Relaxed crystal structures

Rb2CuSb (Cmcm), relaxed in r2SCAN+rVV10:
{"group": "Cmcm", "cell": {"a": 10.974, "b": 7.86, "c": 6.532}, "sites": [["Rb", "8g", 0.1654, 0.336, 0.25], ["Cu", "4a", 0, 0, 0], ["Sb", "4c", 0, 0.7608, 0.25]]}

Rb2TlSb (Fm-3m), relaxed in r2SCAN+rVV10:
{"group": "Fm-3m", "cell": {"a": 8.504}, "sites": [["Rb", "8c", 0.25, 0.25, 0.25], ["Tl", "4b", 0.5, 0.5, 0.5], ["Sb", "4a", 0, 0, 0]]}

TlSbSe2 (P21/c), relaxed in r2SCAN+rVV10:
{"group": "P2_1/c", "cell": {"a": 6.488, "b": 11.964, "c": 6.243, "beta": 88.82}, "sites": [["Tl", "4e", 0.6057, 0.1021, 0.6767], ["Sb", "4e", 0.0459, 0.1375, 0.1828], ["Se", "4e", 0.1197, 0.1496, 0.6093], ["Se", "4e", 0.6612, 0.1367, 0.1675]]}

TlSbSe2 (P-1), relaxed in r2SCAN+rVV10:
{"group": "P-1", "cell": {"a": 6.185, "b": 6.629, "c": 12.201, "alpha": 104.35, "beta": 90.01, "gamma": 106.04}, "sites": [["Tl", "2i", 0.6364, 0.2954, 0.1694], ["Tl", "2i", 0.1317, 0.2917, 0.4189], ["Sb", "2i", 0.5721, 0.2142, 0.6657], ["Sb", "2i", 0.0817, 0.2202, 0.9061], ["Se", "2i", 0.1057, 0.1898, 0.141], ["Se", "2i", 0.6087, 0.1936, 0.4079], ["Se", "2i", 0.0011, 0.2199, 0.6744], ["Se", "2i", 0.5125, 0.2248, 0.8887]]}

TlSbSe2 (P-1), relaxed in r2SCAN+rVV10:
{"group": "P-1", "cell": {"a": 6.207, "b": 6.43, "c": 12.234, "alpha": 100.41, "beta": 91.67, "gamma": 103.82}, "sites": [["Tl", "2i", 0.5258, 0.2971, 0.1489], ["Tl", "2i", 0.0373, 0.3007, 0.3966], ["Sb", "2i", 0.539, 0.2059, 0.6522], ["Sb", "2i", 0.0489, 0.2139, 0.8911], ["Se", "2i", -0.0031, 0.1972, 0.1342], ["Se", "2i", 0.5118, 0.2046, 0.4028], ["Se", "2i", 0.1154, 0.2217, 0.6659], ["Se", "2i", 0.6253, 0.2218, 0.8782]]}

TlSbTe2 (P-1), relaxed in r2SCAN+rVV10:
{"group": "P-1", "cell": {"a": 6.548, "b": 6.729, "c": 13.013, "alpha": 102.03, "beta": 91.66, "gamma": 104.73}, "sites": [["Tl", "2i", 0.5409, 0.2994, 0.1571], ["Tl", "2i", 0.0474, 0.3069, 0.4002], ["Sb", "2i", 0.5327, 0.205, 0.6571], ["Sb", "2i", 0.044, 0.2153, 0.8929], ["Te", "2i", 0.0175, 0.217, 0.1377], ["Te", "2i", 0.5257, 0.2256, 0.4086], ["Te", "2i", 0.0953, 0.2205, 0.6629], ["Te", "2i", 0.6065, 0.2289, 0.8872]]}

FrSbPo2 (R-3m), relaxed in r2SCAN+rVV10:
{"group": "R-3m", "cell": {"a": 4.598, "c": 27.829}, "sites": [["Fr", "3a", 0, 0, 0], ["Sb", "3b", 0, 0, 0.5], ["Po", "6c", 0, 0, 0.2296]]}

TlSbS2 (P-1), relaxed in r2SCAN:
{"group": "P-1", "cell": {"a": 6.246, "b": 6.45, "c": 11.863, "alpha": 101.15, "beta": 97.3, "gamma": 103.96}, "sites": [["Tl", "2i", 0.5621, 0.3067, 0.1617], ["Tl", "2i", 0.097, 0.2813, 0.4136], ["Sb", "2i", 0.5946, 0.2086, 0.6555], ["Sb", "2i", 0.0247, 0.209, 0.9046], ["S", "2i", 0.0132, 0.1834, 0.1369], ["S", "2i", 0.5855, 0.1813, 0.4061], ["S", "2i", 0.9933, 0.2134, 0.6742], ["S", "2i", 0.6265, 0.2052, 0.8793]]}

TlSbTe2 (P-1), relaxed in r2SCAN+rVV10:
{"group": "P-1", "cell": {"a": 6.638, "b": 6.713, "c": 13.035, "alpha": 102.3, "beta": 94.29, "gamma": 104.44}, "sites": [["Tl", "2i", 0.5609, 0.3103, 0.1599], ["Tl", "2i", 0.0766, 0.2816, 0.4121], ["Sb", "2i", 0.6039, 0.2139, 0.6548], ["Sb", "2i", 0.0299, 0.2242, 0.9087], ["Te", "2i", 0.0313, 0.2135, 0.1427], ["Te", "2i", 0.5697, 0.221, 0.4081], ["Te", "2i", 0.0413, 0.2364, 0.6697], ["Te", "2i", 0.6025, 0.2284, 0.8882]]}

Ra2AuSb (Fm-3m), relaxed in r2SCAN:
{"group": "Fm-3m", "cell": {"a": 8.482}, "sites": [["Ra", "8c", 0.25, 0.25, 0.25], ["Au", "4b", 0.5, 0.5, 0.5], ["Sb", "4a", 0, 0, 0]]}

TlSbSe2 (P-1), relaxed in r2SCAN+rVV10:
{"group": "P-1", "cell": {"a": 12.283, "b": 7.838, "c": 12.249, "alpha": 99.65, "beta": 90.82, "gamma": 52.79}, "sites": [["Tl", "2i", 0.758, 0.2992, 0.5368], ["Tl", "2i", -0.0153, 0.2933, 0.7589], ["Tl", "2i", 0.2676, 0.2903, 0.0183], ["Tl", "2i", 0.4821, 0.3009, 0.7946], ["Sb", "2i", 0.7901, 0.2047, 0.0334], ["Sb", "2i", 0.0378, 0.216, 0.2689], ["Sb", "2i", 0.2865, 0.2056, 0.509], ["Sb", "2i", 0.5343, 0.2222, 0.2771], ["Se", "2i", 0.0327, 0.2156, 0.013], ["Se", "2i", 0.5312, 0.2138, 0.5343], ["Se", "2i", 0.7713, 0.1982, 0.7998], ["Se", "2i", 0.2736, 0.1906, 0.7366], ["Se", "2i", 0.5648, 0.2037, 0.0569], ["Se", "2i", 0.0643, 0.1962, 0.4861], ["Se", "2i", 0.8217, 0.2249, 0.2723], ["Se", "2i", 0.3254, 0.2133, 0.2679]]}
